Relaxed structures from a DFT study of interstitial H in amorphous In-Ga-Zn oxide (In:Ga:Zn = 3:2:1)

They can include metastable forms and reference structures, such as a clean host or a free molecule. Learned potentials proposed many of the starting structures, and made any amorphous part.

A periodic cell (Ga24HIn36O102Zn12, charge -1), relaxed in r2SCAN:
175
Lattice="13.0706 0 0 0 13.0706 0 0 0 13.0706" pbc="T T T"
Ga 10.958 2.067 0.136
O 6.988 12.318 0.131
O 12.078 9.265 0.193
O 10.351 12.171 0.276
Ga 5.447 11.297 0.398
Zn 8.184 2.546 0.714
O 8.742 9.248 0.706
In 12.222 11.373 0.652
O 6.28 1.814 0.894
O 0.569 3.118 0.899
O 10.283 3.66 0.9
O 3.216 1.373 1.011
O 4.531 4.058 1.092
Ga 7.82 5.881 1.13
Zn 0.589 8.333 1.069
O 3.812 11.778 1.141
Zn 4.503 6.005 1.185
In 10.488 8.099 1.237
O 5.883 9.77 1.369
Ga 0.03 5.332 1.526
O 6.407 6.926 1.501
O 0.858 12.285 1.521
In 2.566 3.465 1.615
O 11.472 1.198 1.662
O 7.708 4.155 1.674
O 9.625 6.108 1.673
Ga 7.127 0.14 1.811
O 1.792 5.418 2.071
O 12.339 7.11 2.091
In 3.781 9.5 2.079
O 8.512 1.298 2.289
O 1.67 9.337 2.291
Ga 4.084 0.384 2.372
O 8.255 11.717 2.371
In 10.048 12.8 2.383
In 6.002 3.366 2.502
In 7.76 9.767 2.493
Ga 10.208 4.495 2.624
O 4.007 7.38 2.557
O 11.4 11.149 2.64
In 12.775 2.385 2.758
O 12.116 4.436 2.85
O 5.706 12.633 2.875
O 4.681 1.961 3.299
O 9.842 8.643 3.277
Ga 1.173 12.463 3.3
O 1.648 2.989 3.543
Zn 2.444 6.629 3.47
O 5.053 4.962 3.563
O 2.838 0.053 3.72
In 5.898 6.921 3.709
Ga 11.062 9.912 3.936
O 0.061 0.743 4.027
Ga 12.145 6.984 3.971
O 7.228 8.512 3.951
Ga 1.079 9.489 4.048
O 4.259 10.122 4.007
O 9.946 3.503 4.14
O 7.796 5.928 4.127
Zn 8.861 1.895 4.192
O 12.451 8.77 4.331
O 0.623 11.185 4.445
O 9.86 0.17 4.527
Ga 8.964 7.314 4.505
O 7.058 2.77 4.569
O 10.614 6.254 4.645
Zn 1.021 4.397 4.743
O 0.58 6.274 4.672
Zn 2.362 1.642 4.785
In 5.454 11.608 4.786
Ga 5.521 1.814 4.944
O 2.187 8.308 4.921
Ga 4.382 4.558 5.198
O 2.797 5.476 5.294
O 7.407 10.928 5.28
In 11.887 12.705 5.279
Zn 7.497 4.588 5.539
O 10.8 10.824 5.474
O 4.006 2.76 5.604
O 5.324 7.582 5.714
Zn 3.865 8.999 5.697
O 5.777 0.307 5.904
In 10.798 4.477 5.944
O 12.773 3.694 5.966
H 2.644 11.533 5.982
In 6.82 9.045 6.101
In 9.044 11.781 6.122
Ga 1.785 6.893 6.157
O 8.687 8.062 6.152
O 5.731 4.891 6.376
O 11.466 1.376 6.529
O 1.744 1.619 6.646
O 5.035 10.363 6.597
O 8.919 4.527 6.817
Ga 0.028 2.189 7.023
O 12.703 12.019 7.06
O 8.779 0.441 7.305
O 3.186 7.705 7.322
In 1.718 11.89 7.395
In 4.746 6.299 7.548
In 3.477 2.7 7.623
O 0.78 6.731 7.649
O 11.239 8.322 7.728
In 11.963 10.227 7.736
In 6.763 0.676 7.8
O 9.725 10.692 7.926
Ga 10.405 1.159 7.984
O 5.555 2.329 8.085
O 11.265 5.006 8.117
In 9.221 8.566 8.098
O 7.169 9.079 8.234
O 3.535 4.701 8.281
Zn 12.068 6.735 8.334
O 1.079 9.917 8.343
Ga 4.901 11.085 8.279
O 3.605 12.357 8.442
O 12.764 2.061 8.834
In 9.181 4.935 8.884
O 6.351 12.047 8.87
O 9.873 2.585 9.041
In 1.859 7.976 8.957
O 1.118 12.611 9.335
O 5.484 6.85 9.394
O 2.831 2.346 9.496
O 4.632 9.679 9.51
O 10.775 0.098 9.558
Ga 6.237 3.043 9.64
O 8.985 7.055 9.568
Ga 6.12 8.56 9.609
In 11.831 3.631 9.743
O 7.301 4.524 9.661
Zn 9.859 11.295 9.756
O 11.872 10.449 9.934
O 7.193 1.47 9.996
In 2.983 0.401 10.123
O 12.714 7.477 10.176
In 2.977 4.306 10.292
In 0.932 10.744 10.367
In 12.722 0.497 10.455
O 2.464 6.398 10.502
In 9.199 1.217 10.554
O 0.632 4.151 10.706
O 10.332 4.639 10.686
O 2.283 9.035 10.763
O 8.508 12.235 10.896
In 6.397 12.691 10.918
O 5.15 3.796 10.982
O 9.432 9.581 11.011
In 6.213 5.744 11.05
In 11.463 8.834 11.179
Ga 3.856 10.144 11.21
Ga 8.682 7.77 11.284
O 6.847 8.197 11.32
O 2.753 11.623 11.349
O 4.681 0.755 11.389
In 0.504 6.114 11.458
O 1.474 1.127 11.641
O 12.056 2.17 11.71
O 5.498 10.913 11.677
O 0.08 11.921 11.941
Ga 3.044 7.538 11.962
Ga 0.91 2.844 12.124
O 2.686 3.564 12.304
O 8.01 5.944 12.317
O 10.281 7.378 12.256
O 4.671 6.565 12.356
O 9.295 1.759 12.476
In 4.604 2.435 12.639
In 10.243 5.265 12.579
In 8.793 11.041 12.638
O 3.896 9.04 12.817
O 1.525 7.203 12.943
O 12.322 5.438 12.954
Zn 5.848 8.249 13.068
In 2.148 12.757 13.053

A periodic cell (Ga24HIn36O102Zn12, charge -1), relaxed in HSE06:
175
Lattice="13.0706 0 0 0 13.0706 0 0 0 13.0706" pbc="T T T"
Ga 10.945 2.071 0.125
O 12.068 9.267 0.199
O 7 12.284 0.169
O 10.327 12.16 0.298
Ga 5.439 11.294 0.396
In 12.205 11.382 0.635
Zn 8.152 2.512 0.701
O 8.755 9.271 0.714
O 6.256 1.799 0.893
O 0.582 3.08 0.885
O 10.276 3.669 0.875
O 3.218 1.372 1.01
O 4.502 4.05 1.101
Ga 7.82 5.866 1.109
Zn 0.59 8.341 1.063
O 3.821 11.788 1.146
Zn 4.526 6 1.188
In 10.478 8.098 1.238
O 5.87 9.765 1.363
Ga 0.017 5.356 1.537
O 6.418 6.918 1.498
O 0.854 12.273 1.496
In 2.547 3.463 1.605
O 7.673 4.142 1.635
O 11.444 1.212 1.658
O 9.618 6.099 1.664
Ga 7.126 0.11 1.841
O 1.781 5.413 2.054
O 12.331 7.114 2.096
In 3.799 9.488 2.102
O 8.501 1.283 2.283
O 1.699 9.307 2.298
Ga 4.085 0.391 2.377
In 10.043 12.795 2.396
In 5.985 3.363 2.49
In 7.746 9.77 2.469
O 8.249 11.713 2.455
Ga 10.213 4.483 2.596
O 4.024 7.378 2.571
O 11.403 11.158 2.624
In 12.78 2.371 2.727
O 12.112 4.414 2.827
O 5.697 12.64 2.903
O 4.687 1.964 3.303
O 9.864 8.637 3.27
Ga 1.161 12.472 3.277
O 1.625 3.001 3.533
Zn 2.454 6.61 3.464
O 5.082 4.97 3.565
O 2.812 0.084 3.697
In 5.925 6.929 3.712
O 7.234 8.537 3.941
Ga 11.071 9.924 3.917
O 0.034 0.734 4
Ga 12.15 7.008 3.98
Ga 1.094 9.491 4.046
O 4.276 10.139 4.009
O 9.92 3.545 4.133
O 7.807 5.954 4.141
Zn 8.869 1.912 4.175
O 12.461 8.789 4.315
O 0.642 11.187 4.418
O 9.876 0.19 4.529
Ga 8.978 7.332 4.504
O 7.06 2.775 4.569
Zn 0.98 4.397 4.744
O 0.593 6.289 4.654
O 10.633 6.287 4.676
Zn 2.367 1.666 4.777
In 5.468 11.61 4.805
Ga 5.53 1.822 4.943
O 2.188 8.326 4.949
Ga 4.387 4.568 5.188
O 2.796 5.473 5.286
O 7.395 10.941 5.346
In 11.9 12.7 5.284
O 10.786 10.845 5.439
Zn 7.497 4.597 5.541
O 4.03 2.774 5.607
O 5.345 7.592 5.709
Zn 3.886 8.992 5.684
O 5.778 0.316 5.904
In 10.773 4.515 5.944
O 12.718 3.714 5.969
H 2.631 11.66 5.975
O 8.686 8.079 6.143
In 6.825 9.048 6.106
In 9.057 11.786 6.115
Ga 1.8 6.895 6.156
O 5.722 4.913 6.374
O 11.495 1.333 6.558
O 1.742 1.742 6.629
O 5.024 10.365 6.605
O 8.917 4.55 6.831
Ga 0.015 2.224 7.033
O 12.713 11.955 7.036
O 8.779 0.426 7.31
O 3.205 7.676 7.334
In 1.713 11.831 7.419
In 3.489 2.719 7.62
In 4.758 6.29 7.567
O 0.79 6.759 7.646
O 11.24 8.316 7.721
In 6.766 0.673 7.79
In 11.965 10.205 7.76
O 9.739 10.68 7.92
Ga 10.404 1.146 7.992
O 5.563 2.32 8.089
O 11.256 5.011 8.139
In 9.228 8.56 8.079
O 7.18 9.068 8.231
O 3.55 4.697 8.303
Zn 12.08 6.737 8.348
Ga 4.902 11.07 8.289
O 1.092 9.906 8.356
O 3.574 12.293 8.493
O 12.757 2.075 8.843
In 9.181 4.939 8.896
O 6.33 12.067 8.865
O 9.873 2.565 9.047
In 1.882 7.972 8.954
O 1.099 12.604 9.337
O 5.52 6.839 9.396
O 2.853 2.333 9.485
O 4.656 9.67 9.527
O 10.768 0.089 9.568
Ga 6.242 3.032 9.644
O 8.997 7.064 9.56
Ga 6.14 8.554 9.612
In 11.821 3.63 9.749
O 7.306 4.511 9.665
Zn 9.851 11.284 9.751
O 11.89 10.409 9.937
O 7.194 1.461 9.998
In 2.969 0.395 10.124
O 12.693 7.452 10.207
In 2.976 4.287 10.294
In 0.93 10.746 10.375
In 12.714 0.491 10.455
O 2.466 6.386 10.505
In 9.19 1.207 10.55
O 0.621 4.147 10.718
O 10.32 4.62 10.694
O 2.285 9.031 10.747
O 8.488 12.23 10.897
In 6.385 12.694 10.906
O 5.162 3.785 10.989
In 6.213 5.722 11.048
O 9.451 9.584 11.024
In 11.466 8.823 11.194
Ga 3.852 10.148 11.207
Ga 8.685 7.773 11.272
O 6.866 8.227 11.319
O 4.675 0.755 11.38
O 2.731 11.614 11.368
In 0.518 6.106 11.465
O 1.474 1.107 11.64
O 12.058 2.152 11.711
O 5.48 10.945 11.676
O 0.037 11.915 11.92
Ga 3.049 7.535 11.955
Ga 0.911 2.825 12.114
O 2.69 3.542 12.283
O 7.999 5.949 12.3
O 10.267 7.38 12.267
O 4.681 6.56 12.351
O 9.291 1.767 12.457
In 4.596 2.423 12.64
In 10.258 5.274 12.569
In 8.794 11.04 12.624
O 3.907 9.034 12.794
O 1.526 7.215 12.929
O 12.328 5.445 12.958
Zn 5.846 8.24 13.055
In 2.163 12.762 13.062

A periodic cell (Ga24HIn36O102Zn12, charge -1), relaxed in r2SCAN:
175
Lattice="13.0706 0 0 0 13.0706 0 0 0 13.0706" pbc="T T T"
Ga 10.92 2.038 0.131
O 7.018 12.282 0.136
O 12.088 9.233 0.233
O 10.375 12.09 0.33
Ga 5.461 11.284 0.37
Zn 8.155 2.518 0.65
O 8.761 9.239 0.673
In 12.265 11.33 0.723
O 10.216 3.638 0.827
O 6.261 1.782 0.861
O 0.62 3.089 0.932
O 3.201 1.348 1.005
O 4.496 4.034 1.086
Ga 7.812 5.878 1.065
Zn 0.605 8.289 1.113
O 3.827 11.759 1.114
Zn 4.498 5.98 1.154
In 10.501 8.07 1.239
O 5.883 9.757 1.342
O 6.411 6.924 1.466
O 7.667 4.148 1.578
Ga 0.029 5.293 1.564
O 9.612 6.096 1.626
O 0.923 12.211 1.584
O 11.452 1.195 1.664
In 2.58 3.414 1.731
Ga 7.144 0.115 1.8
In 3.775 9.492 2.047
O 1.795 5.383 2.095
O 12.367 7.077 2.143
O 8.514 1.288 2.252
O 1.658 9.371 2.297
Ga 4.081 0.371 2.357
In 7.773 9.76 2.442
O 8.269 11.716 2.444
In 10.067 12.787 2.408
In 6.001 3.35 2.468
Ga 10.159 4.461 2.55
O 4.01 7.372 2.516
O 11.527 11.208 2.749
In 12.79 2.349 2.755
O 12.043 4.37 2.794
O 5.711 12.64 2.858
O 9.844 8.682 3.244
O 4.643 1.976 3.26
Ga 1.23 12.371 3.378
O 5.058 4.961 3.521
Zn 2.497 6.543 3.488
O 2.893 0.014 3.742
O 1.583 2.961 3.656
In 5.904 6.93 3.661
O 7.226 8.537 3.925
Ga 11.067 9.905 3.949
O 0.041 0.637 3.97
Ga 12.182 6.963 4.029
O 4.265 10.097 3.976
Zn 8.802 1.905 4.148
O 9.753 3.575 4.08
O 7.779 5.95 4.1
Ga 1.135 9.458 4.078
O 12.487 8.783 4.341
O 6.998 2.765 4.537
Ga 8.946 7.34 4.477
O 9.854 0.23 4.552
O 10.583 6.33 4.629
O 1.02 11.145 4.73
In 5.465 11.599 4.741
O 0.526 6.151 4.809
Zn 2.305 1.563 4.852
Ga 5.463 1.8 4.919
O 2.21 8.197 4.864
Zn 1.007 4.278 5.09
Ga 4.392 4.535 5.149
O 2.863 5.516 5.272
O 7.398 10.951 5.324
In 11.839 12.808 5.317
H 12.278 3.872 5.466
Zn 7.478 4.586 5.487
O 10.797 10.854 5.457
O 3.948 2.735 5.576
Zn 3.883 8.928 5.631
O 5.367 7.568 5.694
O 5.791 0.3 5.864
In 10.69 4.526 5.873
O 8.681 8.088 6.126
In 6.821 9.062 6.083
Ga 1.8 6.851 6.17
In 9.048 11.779 6.156
O 5.718 4.857 6.351
O 1.651 0.787 6.54
O 4.965 10.359 6.534
O 11.65 1.521 6.561
O 1.348 3.389 6.777
O 8.871 4.588 6.81
O 12.546 12.014 7.1
Ga 0.339 1.929 7.24
O 8.853 0.452 7.336
O 3.217 7.702 7.297
In 1.554 11.922 7.371
In 4.821 6.329 7.524
In 3.378 2.924 7.567
In 6.782 0.719 7.749
O 0.806 6.75 7.676
O 11.225 8.263 7.705
In 11.932 10.165 7.72
O 9.717 10.646 7.925
Ga 10.54 1.178 7.995
O 5.487 2.319 8.05
O 11.288 4.973 8.088
In 9.206 8.527 8.085
O 7.166 9.119 8.212
O 1.089 9.936 8.223
Ga 4.851 11.058 8.219
Zn 12.087 6.702 8.346
O 3.438 12.205 8.299
O 3.696 4.786 8.417
O 6.231 12.11 8.811
O 12.735 1.923 8.948
In 9.193 4.911 8.882
In 1.909 7.981 8.935
O 9.913 2.585 9.026
O 2.753 2.341 9.396
O 5.553 6.883 9.375
O 1.053 12.603 9.367
O 4.633 9.677 9.485
O 10.768 0.067 9.579
Ga 6.186 3.037 9.588
O 7.299 4.489 9.631
O 8.968 7.039 9.562
Ga 6.151 8.599 9.613
In 11.874 3.624 9.701
Zn 9.85 11.286 9.734
O 7.184 1.469 9.932
O 11.919 10.414 9.923
In 2.948 0.398 10.032
O 12.704 7.459 10.187
In 2.971 4.29 10.317
In 0.945 10.733 10.341
In 9.179 1.214 10.5
O 2.46 6.405 10.508
In 12.688 0.441 10.571
O 0.63 4.14 10.719
O 10.366 4.627 10.661
O 2.27 9.051 10.721
O 8.473 12.219 10.857
In 6.375 12.702 10.867
O 5.156 3.773 10.982
In 6.21 5.716 11.004
O 9.466 9.583 10.988
In 11.484 8.831 11.199
Ga 3.86 10.154 11.177
O 4.653 0.772 11.297
Ga 8.685 7.765 11.279
O 6.875 8.28 11.319
O 2.767 11.637 11.299
In 0.512 6.11 11.471
O 1.484 1.105 11.647
O 5.498 10.933 11.645
O 12.067 2.156 11.76
Ga 3.053 7.529 11.953
O 0.112 11.865 11.999
Ga 0.918 2.822 12.146
O 10.29 7.375 12.247
O 2.689 3.539 12.28
O 8.005 5.97 12.255
O 4.69 6.56 12.329
O 9.278 1.665 12.452
In 10.273 5.265 12.545
In 4.571 2.412 12.623
In 8.809 11.031 12.594
O 3.899 9.042 12.77
O 12.339 5.433 12.979
O 1.545 7.207 12.95
Zn 5.856 8.239 13.039
In 2.143 12.721 13.046

A periodic cell (Ga24HIn36O102Zn12, charge -1), relaxed in HSE06:
175
Lattice="13.0706 0 0 0 13.0706 0 0 0 13.0706" pbc="T T T"
Ga 10.907 2.047 0.128
O 12.077 9.23 0.238
O 7.029 12.255 0.176
O 10.354 12.091 0.345
Ga 5.457 11.286 0.366
Zn 8.12 2.488 0.637
O 8.772 9.265 0.685
In 12.245 11.335 0.702
O 10.215 3.656 0.807
O 6.233 1.776 0.859
O 0.641 3.072 0.929
O 3.201 1.349 1.002
Ga 7.815 5.865 1.032
O 4.464 4.031 1.097
Zn 4.53 5.978 1.149
Zn 0.602 8.286 1.1
O 3.836 11.768 1.117
In 10.488 8.07 1.243
O 5.876 9.758 1.335
O 7.63 4.139 1.533
O 6.428 6.918 1.458
Ga 0.024 5.309 1.582
O 9.605 6.092 1.614
O 0.914 12.195 1.556
O 11.425 1.215 1.668
In 2.569 3.411 1.745
Ga 7.143 0.086 1.832
O 1.784 5.378 2.118
In 3.796 9.489 2.061
O 8.5 1.276 2.245
O 12.365 7.075 2.156
O 1.692 9.333 2.286
Ga 4.08 0.382 2.359
In 7.763 9.768 2.425
In 10.063 12.786 2.42
In 5.987 3.35 2.456
Ga 10.165 4.457 2.528
O 4.043 7.377 2.518
O 8.266 11.713 2.511
In 12.791 2.338 2.736
O 11.515 11.203 2.717
O 12.042 4.35 2.783
O 5.701 12.654 2.888
O 9.859 8.675 3.239
O 4.641 1.988 3.261
Ga 1.217 12.377 3.35
O 5.081 4.97 3.523
Zn 2.531 6.55 3.481
O 2.866 0.04 3.717
O 1.566 2.95 3.653
In 5.93 6.938 3.658
O 0.015 0.625 3.947
O 7.231 8.559 3.914
Ga 11.074 9.913 3.93
Ga 12.185 6.976 4.043
O 4.279 10.109 3.976
Zn 8.807 1.922 4.13
O 9.732 3.608 4.065
O 7.783 5.974 4.12
Ga 1.145 9.451 4.054
O 12.493 8.793 4.323
O 9.869 0.253 4.549
O 6.992 2.77 4.534
Ga 8.954 7.358 4.475
O 10.588 6.351 4.645
O 1.026 11.135 4.673
In 5.472 11.6 4.757
Zn 2.291 1.558 4.865
Ga 5.463 1.808 4.912
O 0.493 6.143 4.86
O 2.206 8.19 4.862
Zn 1.015 4.276 5.087
Ga 4.393 4.544 5.139
O 2.859 5.519 5.26
In 11.846 12.802 5.32
O 10.774 10.881 5.413
O 7.379 10.964 5.382
H 12.226 3.83 5.523
Zn 7.474 4.596 5.495
O 3.955 2.747 5.579
Zn 3.893 8.923 5.616
O 5.383 7.578 5.688
O 5.776 0.31 5.862
In 10.671 4.556 5.862
O 8.681 8.111 6.117
In 6.822 9.064 6.086
Ga 1.795 6.85 6.17
In 9.056 11.773 6.151
O 5.703 4.876 6.349
O 1.626 0.761 6.541
O 4.949 10.365 6.539
O 11.663 1.462 6.603
O 1.36 3.358 6.76
O 8.876 4.608 6.82
O 12.573 11.939 7.057
O 8.835 0.434 7.33
Ga 0.343 1.917 7.263
O 3.23 7.687 7.293
In 1.551 11.926 7.409
In 4.825 6.329 7.531
In 3.397 2.939 7.564
In 6.77 0.714 7.737
O 0.821 6.787 7.693
O 11.231 8.263 7.702
In 11.956 10.142 7.763
O 9.738 10.64 7.921
Ga 10.507 1.162 7.997
O 5.508 2.325 8.047
O 11.284 4.984 8.117
In 9.217 8.527 8.064
O 7.178 9.11 8.206
Ga 4.84 11.06 8.221
O 1.111 9.939 8.252
O 3.425 12.199 8.33
O 3.699 4.787 8.422
Zn 12.101 6.708 8.367
O 6.214 12.122 8.802
In 9.198 4.92 8.89
In 1.945 7.997 8.929
O 12.76 1.942 8.976
O 9.912 2.567 9.031
O 2.772 2.336 9.377
O 5.577 6.883 9.368
O 1.042 12.603 9.384
O 4.647 9.682 9.493
O 10.76 0.064 9.584
Ga 6.202 3.03 9.589
O 7.307 4.487 9.626
O 8.985 7.053 9.551
Ga 6.162 8.602 9.607
In 11.868 3.627 9.699
Zn 9.834 11.279 9.731
O 7.189 1.461 9.929
O 11.941 10.381 9.937
In 2.937 0.404 10.045
O 12.668 7.43 10.23
In 2.969 4.28 10.308
In 0.946 10.736 10.359
In 9.173 1.208 10.502
O 2.466 6.403 10.506
In 12.682 0.447 10.577
O 0.618 4.142 10.733
O 10.352 4.598 10.672
O 2.274 9.051 10.713
In 6.363 12.706 10.845
O 8.454 12.22 10.864
O 5.171 3.766 10.98
In 6.207 5.701 10.991
O 9.481 9.591 11.005
In 11.479 8.821 11.216
Ga 3.86 10.16 11.176
O 4.652 0.779 11.285
Ga 8.683 7.766 11.265
O 6.89 8.318 11.309
O 2.754 11.634 11.315
In 0.53 6.105 11.478
O 5.484 10.968 11.642
O 1.488 1.094 11.652
O 12.075 2.14 11.777
Ga 3.065 7.525 11.946
O 0.08 11.869 11.985
Ga 0.924 2.814 12.143
O 2.698 3.524 12.247
O 7.988 5.985 12.229
O 4.703 6.556 12.319
O 10.27 7.377 12.26
O 9.276 1.682 12.436
In 10.302 5.275 12.536
In 4.561 2.408 12.622
In 8.809 11.037 12.59
O 3.917 9.037 12.746
O 1.56 7.204 12.943
O 12.354 5.448 12.99
Zn 5.864 8.235 13.024
In 2.149 12.725 13.054
